Computed properties of K2Ag2CuPdS4 (Cm)

This crystal was built from KNaPdS2 (Cmc21; itself a constructed crystal) by replacing 50% of the Pd by Cu in an ordered pattern, then replacing Na by Ag.

How was it computed?
Structure relaxed by r2SCAN in our DFT code. Relaxed separately: PBEsol (our DFT code) and the machine-learned potential MACE-MPA-0.

Computing times, on virtual CPUs of a shared Intel Xeon server
Method | k-points | One run
r2SCAN (our DFT code) | 9×9×3 | 3.2 min on 4 CPUs
r2SCAN (GPAW) | 9×9×3 | not given
PBEsol (our DFT code) | 9×9×3 | 3.9 min on 2 CPUs
r2SCAN+D3(BJ) (our DFT code) | 9×9×3 | 5.3 min on 1 CPU
HSE06 (our DFT code) | 9×9×3 | 5.2 min on 8 CPUs
MACE-MPA-0 | n/a | under 1 s on 1 CPU
PBEsol+DMFT (w2dynamics) | 10×10×4 | not given
One run is the wall time to compute the 10-atom cell from scratch, at fixed geometry with those k-points, plus any analysis of its bands, orbitals and charges, which differs between methods. DMFT's k-points and times are for primitive cells, which can have fewer atoms, and one run covers its bands and all the iterations of its loop.

A machine-learned potential finds that this structure, once disturbed, distorts and gains at least 51 meV per atom. The formation energy's elemental references include the S8 molecule. The density of states is a broadened average over interpolated bands, and can be 20% or more from the value at the Fermi level itself. A review of the runs doubts the volume per atom and density of states, as the cell's symmetry or starting geometry may have kept it from a lower structure.

Where are the atoms?
The crystal is monoclinic (Cm). Its primitive cell in POSCAR format:
K2Ag2CuPdS4
1.0
1.7541 -5.7015 0.0501
1.7541 5.7015 -0.0501
0 -0.1101 10.2777
Ag S K Cu Pd
2 4 2 1 1
Direct
0.568 0.432 0.2074
0.4429 0.5571 0.7036
0.7503 0.2497 0.7234
0.2517 0.7483 0.232
0.5485 0.4515 0.9413
0.4445 0.5555 0.4385
0.8347 0.1653 0.0029
0.1584 0.8416 0.5064
0.8564 0.1436 0.3321
0.1448 0.8552 0.8311

What is known of its stability?
At 0 K, MACE-MPA-0 finds a vibration that is very soft or unstable.

What does the calculation predict?
Formation energy (eV/atom): r2SCAN gives −0.566, PBEsol gives −0.453, MACE-MPA-0 gives −0.441
Volume per atom (Å³): r2SCAN gives 20.56, PBEsol gives 19.61, MACE-MPA-0 gives 21.34
Density of states at E_F (states/eV per atom): r2SCAN gives 0.28, PBEsol gives 0.30

It has no band gap in r2SCAN, and the states at the Fermi level are mainly S p and Cu d. It has none in HSE06 either. Dynamical mean-field theory (PBEsol+DMFT in w2dynamics; U = 9.4 eV and J = 0.98 eV on Cu d; U = 5.1 eV and J = 0.7 eV on Pd d; a static U of 3 eV on S p) describes the paramagnet at 600 K. Such results depend on U and J, and some true Mott insulators stay metals. The paramagnet is a Fermi liquid. It has a mass enhancement of 1.0 and no large unscreened d moment.